Relaxed structures: amorphous Al58Si28Ca14 oxide

A learned potential made each cell by melting and quenching, and DFT then relaxed it at 0 K.

A cell of the glass, with its volume free (Al22Ca5O60Si11), relaxed in r2SCAN+rVV10:
98
Lattice="10.6226 0 0 0 10.6226 0 0 0 10.6226" pbc="T T T"
O 2.331 7.234 0.008
Al 1.629 3.032 0.221
Al 5.746 4.827 0.238
O 9.616 6.3 0.212
O 2.866 1.762 0.269
O 6.159 3.037 0.397
O 2.126 4.617 0.501
O 8.74 8.933 0.492
O 7.187 5.796 0.639
Al 1.512 8.602 0.6
Si 7.278 9.719 0.666
O 7.325 0.665 0.937
O 0.052 2.652 0.918
Si 9.405 7.567 1.188
O 2.909 9.471 1.18
Ca 4.337 7.591 1.258
Al 3.209 0.494 1.523
Al 6.278 1.868 1.709
O 0.259 8.002 1.698
O 6.463 8.92 1.812
O 4.787 1.023 2.051
O 5.411 5.222 2.078
O 8.389 3.971 2.251
Ca 1.095 5.704 2.26
Al 7.389 5.449 2.397
O 8.414 7.178 2.495
O 3.17 6.344 2.766
O 2.465 0.994 2.999
O 9.178 1.343 3.031
O 3.41 3.664 3.064
Si 4.12 5.105 3.145
Si 9.181 2.956 3.23
O 5.998 2.698 3.326
Al 7.354 8.414 3.295
Al 4.196 2.13 3.393
O 10.516 3.723 3.813
O 7.033 5.37 4.148
O 6.017 7.724 4.141
O 7.743 9.781 4.329
O 0.023 6.2 4.37
Al 8.279 0.946 4.537
Al 2.648 0.399 4.619
O 8.25 2.804 4.635
Al 6.712 3.684 4.682
O 4.698 5.255 4.694
O 4.119 1.302 4.921
Si 10.411 4.746 5.112
Si 5.8 6.451 5.149
O 0.413 9.205 5.137
O 3.173 9.386 5.123
Ca 5.391 9.902 5.304
O 1.329 1.064 5.582
Al 0.007 7.552 5.551
O 6.914 0.942 5.702
O 8.759 7.826 5.795
O 9.319 0.34 5.921
O 1.914 7.129 5.931
O 9.072 4.795 6.011
Si 0.266 10.549 5.975
O 1.07 4.415 6.099
O 4.567 7.33 6.102
Si 3.163 8.126 6.18
O 5.929 3.293 6.281
Al 8.238 9.47 6.252
O 6.68 6.138 6.492
Si 6.079 1.771 6.796
Al 8.514 6.287 6.778
Al 1.364 5.873 7.088
O 4.969 0.659 7.233
O 10.432 6.669 7.164
Ca 2.059 2.711 7.272
O 6.66 9.263 7.266
O 0.552 10.309 7.562
O 3.03 8.712 7.699
Ca 4.959 5.063 7.781
O 8.925 9.326 8.088
O 2.536 5.406 8.245
O 6.895 1.65 8.307
O 2.616 0.827 8.53
Al 2.019 9.849 8.461
O 8.1 6.704 8.568
Al 7.571 8.358 8.563
Al 5.923 10.56 8.565
O 4.003 2.991 8.739
Al 10.081 10.201 9.006
O 0.787 2.927 9.209
O 6.672 4.576 9.151
Si 3.732 1.573 9.433
Al 7.13 2.93 9.507
O 9.495 1.075 9.608
O 8.808 3.594 9.784
O 6.666 9.333 9.774
O 0.886 9.513 9.836
O 4.87 0.519 9.859
Al 8.268 5.476 9.896
Si 10.044 2.521 10.041
Al 2.78 5.727 9.954
O 4.526 5.815 10.119

A cell of the glass, with its volume free (Al22Ca6O61Si11), relaxed in r2SCAN+rVV10:
100
Lattice="10.7036 0 0 0 10.7036 0 0 0 10.7036" pbc="T T T"
O 7.047 5.717 0.019
Al 8.816 9.225 0.119
O 5.144 2.452 0.306
O 3.461 4.353 0.342
Ca 1.868 2.775 0.487
O 1.978 6.659 0.534
O 8.43 0.133 0.573
Al 6.083 7.329 0.558
O 7.783 7.994 0.562
O 5.242 9.132 0.632
O 0.557 0.804 0.734
O 10.402 8.788 0.78
Si 3.192 5.778 1.088
Al 8.407 6.404 1.181
O 4.585 6.569 1.168
Al 9.714 0.745 1.559
Si 4.973 2.131 1.885
O 5.716 0.638 2.018
O 9.067 2.285 1.964
O 9.088 4.998 2.089
Si 5.136 9.758 2.115
O 3.369 2.006 2.238
O 0.638 3.644 2.241
O 6.922 6.609 2.371
Si 9.737 3.596 2.478
Al 10.308 8.776 2.63
O 2.941 5.304 2.702
O 9.396 7.304 2.716
O 3.639 9.881 2.7
O 9.694 10.373 2.913
O 5.652 3.112 2.955
O 6.219 9.043 3.08
Ca 5.292 5.331 3.185
Al 1.609 4.469 3.464
O 1.027 8.577 3.676
Ca 7.547 0.028 3.799
Al 9.528 5.859 3.764
Al 7.168 7.625 3.816
Al 2.483 9.6 3.929
Al 3.147 1.78 3.955
O 9.561 3.909 4.137
O 0.651 5.844 4.11
O 7.634 2.134 4.514
O 2 3.09 4.536
O 2.003 0.511 4.557
O 8.288 8.801 4.669
O 8.189 6.171 4.833
Al 1.56 7.25 4.827
O 4.545 1.627 4.898
Al 5.944 2.682 4.924
O 3.113 8.216 4.88
O 5.847 7.026 4.989
Si 8.912 2.815 5.234
O 5.887 4.387 5.272
O 10.124 1.786 5.418
Al 1.117 1.789 5.51
Al 4.735 8.246 5.688
O 5.479 9.804 5.662
Al 6.855 5.69 5.886
Si 8.798 8.668 6.179
O 10.19 7.779 6.269
O 1.685 6.577 6.475
O 8.396 3.547 6.573
O 6.215 1.842 6.684
O 9.22 10.161 6.747
Al 5.266 0.359 6.816
O 1.664 2.105 7.131
O 7.607 8.082 7.077
O 4.418 7.724 7.32
Si 0.401 6.996 7.395
O 3.621 0.318 7.522
Al 7.409 2.602 7.696
O 6.757 5.698 7.687
O 10.51 5.575 7.903
Ca 2.26 4.614 7.965
Si 2.801 1.545 8.137
Al 5.248 6.52 8.23
Si 9.216 10.689 8.281
Al 6.867 8.837 8.449
O 5.936 10.32 8.417
O 8.366 1.33 8.479
O 3.624 2.831 8.618
O 0.75 7.823 8.7
O 4.307 5.255 8.846
O 6.43 3.358 9.019
O 10.664 10.688 8.98
O 8.446 9.449 9.101
Al 7.336 4.89 9.239
Ca 3.945 9.193 9.258
O 8.901 4.187 9.357
O 5.892 7.696 9.399
Si 10.257 5.032 9.473
O 2.232 1.022 9.588
O 0.87 4.151 9.726
Al 4.664 3.729 9.754
Si 1.104 10.674 10.15
Ca 6.697 1.005 10.218
O 1.892 9.296 10.36
O 10.019 6.323 10.503
Al 0.796 7.696 10.482

A cell of the glass, with its volume free (Al24Ca5O63Si11), relaxed in r2SCAN+rVV10:
103
Lattice="11.0028 0 0 0 11.0028 0 0 0 11.0028" pbc="T T T"
O 6.828 0.891 0.073
O 2.675 2.285 0.078
O 7.425 6.881 0.399
Si 8.357 1.29 0.522
Al 1.74 1.317 1.208
O 2.224 10.645 1.221
O 8.915 10.92 1.178
Al 2.928 3.729 1.284
O 0.074 1.497 1.473
O 8.167 2.479 1.602
Al 6.505 10.256 1.605
O 4.813 10.981 1.623
Ca 5.715 2.077 1.801
O 4.515 3.977 1.925
O 7.228 5.053 1.986
Al 8.691 4.049 2.144
O 1.832 4.858 2.133
O 10.143 4.982 2.159
Al 7.161 6.971 2.189
Si 3.444 10.373 2.235
Al 10.168 0.366 2.357
O 5.357 6.697 2.373
O 3.744 8.796 2.36
O 2.58 2.287 2.463
O 6.731 8.712 2.491
Al 5.529 5.023 2.753
Ca 2.595 6.904 2.814
O 6.912 0.364 2.903
Si 0.473 4.78 3.012
Al 5.104 8.182 3.339
O 10.808 10.015 3.259
O 9.43 1.227 3.789
O 3.1 10.954 3.763
O 0.689 6.191 3.896
O 7.832 6.825 3.939
Al 3.165 1.743 3.974
O 0.34 3.507 3.978
O 8.499 3.865 3.956
O 4.917 2.009 4.117
Al 7.862 0.545 4.275
Al 9.847 2.805 4.458
O 5.458 5.013 4.45
O 3.885 7.412 4.49
Si 10.27 9.689 4.72
O 8.585 9.943 4.834
Al 7.688 8.338 4.925
O 5.948 8.772 4.927
Al 8.209 5.315 4.954
O 10.229 8.101 4.965
Si 10.941 6.661 5.298
O 2.539 2.105 5.54
O 7.063 1.42 5.596
Si 5.491 1.905 5.619
O 9.766 5.647 5.657
Al 4.741 7.934 5.896
O 0.109 10.484 5.877
Si 5.247 4.984 6.044
O 9.667 2.566 6.135
Ca 2.676 10.619 6.07
O 7.116 5.116 6.34
O 5.202 3.343 6.373
O 3.415 5.076 6.364
O 1.079 6.903 6.358
O 4.702 0.881 6.638
O 7.892 7.903 6.628
Al 2.636 3.412 6.697
O 5.371 6.554 6.819
O 3.456 8.46 6.92
Al 2.632 6.714 7.03
O 0.975 3.673 7.223
Si 10.659 2.803 7.375
Al 7.08 6.473 7.604
Si 0.019 10.613 7.573
Ca 8.077 1.615 7.775
O 10.764 1.215 7.892
Al 8.109 9.097 8.004
O 9.75 9.72 7.995
O 1.496 10.236 8.053
Al 4.503 1.538 8.293
O 3.081 2.633 8.322
O 9.557 3.489 8.406
O 7.243 10.576 8.433
O 6.042 2.46 8.668
O 4.688 4.777 8.75
O 2.566 6.738 8.748
O 7.197 7.811 8.879
O 7.183 5.186 8.991
Si 5.983 4.001 9.248
Ca 3.092 9.045 9.177
O 4.543 0.083 9.269
Al 3.734 5.907 9.714
Al 2.172 3.299 9.757
Al 6.178 10.803 9.815
Si 9.88 3.335 10.014
O 0.461 3.347 10.072
O 9.139 1.857 10.216
O 4.683 7.27 10.27
Al 6.313 7.822 10.406
O 2.875 4.7 10.669
O 6.231 3.917 10.839
O 9.064 4.39 10.933
Al 7.499 5.165 10.901
O 6.34 9.466 10.954

A cell of the glass, with its volume free (Al22Ca6O61Si11), relaxed in r2SCAN+rVV10:
100
Lattice="10.7461 0 0 0 10.7461 0 0 0 10.7461" pbc="T T T"
Ca 10.158 5.455 0.121
Si 4.696 0.51 0.208
O 1.142 1.636 0.424
O 8.11 6.423 0.521
O 4.36 7.627 0.645
O 10.571 7.69 0.631
O 2.141 9.139 0.612
O 4.409 1.975 0.836
O 6.745 4.003 0.912
Al 1.147 10.681 1.001
Al 1.779 3.195 1.253
Si 3.601 8.821 1.386
O 4.384 10.219 1.457
O 2.88 4.993 1.567
Al 5.631 2.895 1.658
O 0.272 4.059 1.782
O 10.538 9.995 1.886
Si 10.062 8.437 1.961
Ca 6.499 5.987 2.058
O 8.519 8.455 2.322
O 1.819 0.284 2.75
O 2.645 2.892 2.834
O 5.076 4.259 2.781
O 3.178 8.358 2.902
O 6.28 2.041 3.116
O 5.719 8.044 3.059
Al 3.332 4.69 3.306
O 0.354 8.054 3.26
Al 0.204 4.21 3.566
Al 7.345 8.389 3.598
Al 0.65 9.93 3.598
Al 2.799 1.393 3.756
Ca 8.539 1.607 3.858
Si 4.355 7.74 3.868
O 1.677 5.197 3.988
O 7.592 6.656 4.034
Al 5.76 3.373 4.145
O 4.06 6.192 4.177
O 10.317 2.82 4.335
O 10.074 5.73 4.349
O 9.998 10.634 4.347
Al 0.857 6.747 4.456
O 4.036 0.422 4.618
O 7.45 9.617 4.797
O 7.335 3.629 4.871
O 4.24 3.669 5.03
Si 8.819 6.539 5.072
O 1.515 9.782 5.123
O 4.278 8.481 5.32
O 2.252 2.089 5.402
O 9.393 7.97 5.485
Al 3.209 9.884 5.456
Al 9.093 9.771 5.603
Ca 6.04 0.158 5.917
Ca 0.209 1.376 5.98
O 1.502 7.312 5.984
O 8.552 0.706 6.196
Si 3.327 2.987 6.203
Si 7.683 4.221 6.329
O 8.251 5.72 6.355
Ca 3.506 6.517 6.677
Al 1.157 8.861 6.87
O 8.889 3.348 7.027
O 4.415 2.16 7.119
O 6.282 4.105 7.136
O 10.341 9.798 7.057
O 2.699 4.149 7.191
O 2.755 9.78 7.174
O 6.787 1.609 7.794
Al 8.387 1.001 7.888
Si 5.703 2.767 7.937
O 5.625 9.93 7.886
O 1.356 1.91 8.224
Al 3.979 9.607 8.411
Si 9.456 3.535 8.545
Al 1.727 3.573 8.565
O 4.012 7.84 8.561
O 0.824 8.312 8.612
O 0.108 4.296 8.716
Al 9.92 9.216 8.767
O 8.357 10.24 8.776
O 9.595 1.906 8.915
O 8.973 7.701 9.074
O 6.559 6.115 9.31
Al 6.692 9.977 9.291
O 5.545 3.265 9.409
Al 0.462 1.226 9.54
O 8.419 4.223 9.516
O 3.727 10.728 9.749
Al 5.011 7.122 9.798
Si 7.712 7.19 9.913
Al 6.709 4.432 9.986
O 4.284 5.506 9.995
O 6.547 8.367 10.029
O 0.133 10.331 9.992
O 2.253 3.826 10.256
O 1.745 6.337 10.316
Al 1.23 7.989 10.279
O 6.241 0.378 10.506
Si 2.904 5.304 10.742

A cell of the glass, with its volume free (Al24Ca5O63Si11), relaxed in r2SCAN+rVV10:
103
Lattice="10.7738 0 0 0 10.7738 0 0 0 10.7738" pbc="T T T"
O 0.997 3.144 0.021
O 9.314 6.781 0.023
O 1.022 0.506 0.091
O 9.125 1.085 0.32
O 3.168 2.015 0.46
Al 5.715 4.012 0.461
O 3.237 7.795 0.539
O 5.249 9.177 0.515
O 7.17 4.947 0.552
Si 10.367 0.046 0.691
Al 4.735 1.354 0.756
Ca 5.787 6.996 1.124
O 0.737 7.695 1.108
O 7.899 8.598 1.178
O 10.754 5.065 1.296
Si 10.336 6.606 1.269
O 5.818 2.551 1.41
Ca 2.406 4.316 1.418
O 4.583 4.977 1.412
Al 3.869 9.134 1.605
O 4.848 0.286 2.173
Ca 8.788 2.88 2.234
O 10.579 10.616 2.276
O 2.393 9.712 2.379
O 9.567 7.165 2.66
Si 8.242 8.229 2.667
O 7.55 1.017 2.964
O 4.5 8.261 2.997
Si 1.268 10.627 3.054
Si 5.948 0.797 3.26
O 1.703 1.347 3.265
O 6.952 7.443 3.262
Ca 5.229 4.092 3.47
O 7.569 4.136 3.529
O 2.186 3.939 3.609
O 8.666 9.311 3.749
O 1.161 6.743 3.988
Al 5.841 8.539 4.047
O 5.337 1.912 4.315
O 10.152 2.634 4.258
Al 10.259 6.96 4.349
O 6.231 10.249 4.305
Al 8.174 0.08 4.426
Al 1.194 2.597 4.376
Ca 2.807 8.266 4.472
O 1.031 9.792 4.511
Al 2.072 5.357 4.595
Si 7.805 4.904 4.917
O 8.922 6.07 4.943
O 3.64 6.004 5.001
O 6.258 5.34 5.271
O 9.677 0.153 5.523
O 7.696 1.41 5.595
O 5.233 8.182 5.665
O 10.122 8.186 5.704
Si 10.731 9.752 5.741
Al 9.267 2.309 5.768
O 0.984 4.83 5.823
Al 5.054 6.394 5.927
Al 6.008 1.705 5.952
O 1.649 2.166 5.983
O 8.317 3.896 6.117
O 3.2 9.222 6.733
O 7.448 7.471 6.895
Al 4.878 9.559 6.905
O 5.439 0.461 7.091
O 5.661 2.967 7.143
Al 9.134 7.394 7.059
Si 0.83 5.527 7.244
O 0.654 9.667 7.231
O 10.048 2.748 7.334
O 1.672 6.889 7.268
O 9.977 5.832 7.425
Al 1.07 2.608 7.521
O 5.165 6.061 7.691
Al 1.985 8.526 7.691
Al 9.043 4.205 7.813
Al 5.847 4.446 8.089
Al 6.381 7.336 8.216
O 1.141 4.325 8.315
O 7.486 4.945 8.419
O 5.445 8.85 8.423
Al 5.741 1.864 8.648
O 9.432 8.293 8.557
O 9.764 0.34 8.672
O 1.951 1.73 8.757
Al 10.599 9.579 8.897
O 7.489 1.801 8.968
O 1.485 8.613 9.403
O 5.334 3.526 9.539
Si 8.478 0.692 9.555
O 9.523 4.442 9.584
O 7.143 7.198 9.78
O 7.595 10.047 9.762
O 5.165 0.721 9.901
Al 5.831 9.843 9.856
Al 8.152 5.555 10.042
Al 0.415 4.626 10.093
O 1.606 5.98 10.193
Si 1.821 1.832 10.344
Al 8.527 8.411 10.259
Si 1.815 7.517 10.666
O 10.034 9.461 10.652

A cell of the glass, with its volume free (Al22Ca6O61Si11), relaxed in r2SCAN+rVV10:
100
Lattice="10.8095 0 0 0 10.8095 0 0 0 10.8095" pbc="T T T"
O 7.667 0.316 0.338
Si 10.068 3.541 0.369
O 2.606 2.026 0.89
O 8.729 2.655 0.879
O 9.822 9.517 0.854
O 2.934 9.819 0.866
Al 3.704 0.588 0.97
Ca 6.476 7.352 1.101
O 9.347 6.999 1.245
O 0.31 3.845 1.524
O 2.826 4.812 1.519
Al 6.707 0.139 1.85
O 4.119 7.402 1.791
O 5.088 0.674 2.008
Al 2.157 3.237 2.085
Al 10.242 8.328 2.056
Al 2.993 8.701 2.186
O 6.913 9.28 2.212
O 6.611 3.199 2.328
Si 8.048 2.536 2.453
Al 3.734 5.905 2.577
O 1.233 8.068 2.565
O 7.873 0.999 2.911
O 5.198 5.162 3.194
O 3.541 2.847 3.311
O 9.2 3.188 3.337
Al 5.204 3.364 3.345
O 0.005 5.949 3.305
Al 10.648 4.188 3.476
O 1.686 0.553 3.64
O 1.184 3.085 3.602
O 7.326 7.121 3.65
O 9.519 8.663 3.591
Al 7.78 8.822 3.631
Si 1.234 6.892 3.807
O 3.377 9.256 3.811
O 2.639 6.171 3.862
Al 6.224 6.024 4.365
Al 2.372 2.085 4.499
Ca 10.356 1.223 4.593
Si 2.594 10.401 4.579
Ca 9.269 6.614 4.94
O 5.604 2.98 5.022
O 7.521 9.781 5.099
O 10.351 4.399 5.228
O 7.366 4.943 5.196
O 3.542 0.759 5.339
O 0.899 7.417 5.3
O 5.152 6.733 5.459
Ca 5.851 0.662 5.615
O 1.329 1.855 5.95
Si 6.844 3.581 5.892
O 1.723 9.924 5.886
O 7.796 2.258 5.974
Al 1.88 8.264 6.533
Si 8.369 9.801 6.514
O 9.358 0.312 6.569
Si 10.499 4.478 6.793
O 9.134 8.392 6.753
Si 4.838 6.979 6.988
Al 2.186 0.77 7.059
O 3.509 7.891 7.103
O 9.621 5.84 7.16
Al 8.716 1.779 7.392
O 9.959 3.053 7.527
O 6.541 3.924 7.459
O 1.053 4.568 7.61
O 7.192 10.108 7.591
O 5.228 1.303 7.721
O 6.233 7.514 7.73
O 4.587 5.594 7.809
Al 10.186 7.453 7.828
O 0.971 8.042 7.994
O 2.919 10.388 8.098
O 2.082 1.943 8.488
Ca 7.656 5.761 8.5
Al 5.936 2.656 8.551
Al 0.808 3.155 8.666
Al 6.531 8.936 8.722
Al 4.422 0.114 8.76
O 7.679 2.117 8.892
Si 4.706 5.31 9.403
O 9.462 7.159 9.378
O 5.021 9.414 9.365
O 9.356 0.005 9.451
O 4.617 3.607 9.49
Ca 2.779 8.504 9.478
Al 3.057 2.511 9.955
O 10.378 2.49 9.975
O 1.829 3.868 10.003
O 3.464 6.154 10.023
O 6.091 5.762 10.106
O 7.592 8.725 10.129
O 4.227 1.137 10.151
Al 8.713 1.494 10.194
O 9.506 4.895 10.479
Si 8.68 9.858 10.591
Si 10.032 6.458 10.711
Al 2.119 5.378 10.796
O 0.835 6.538 10.786
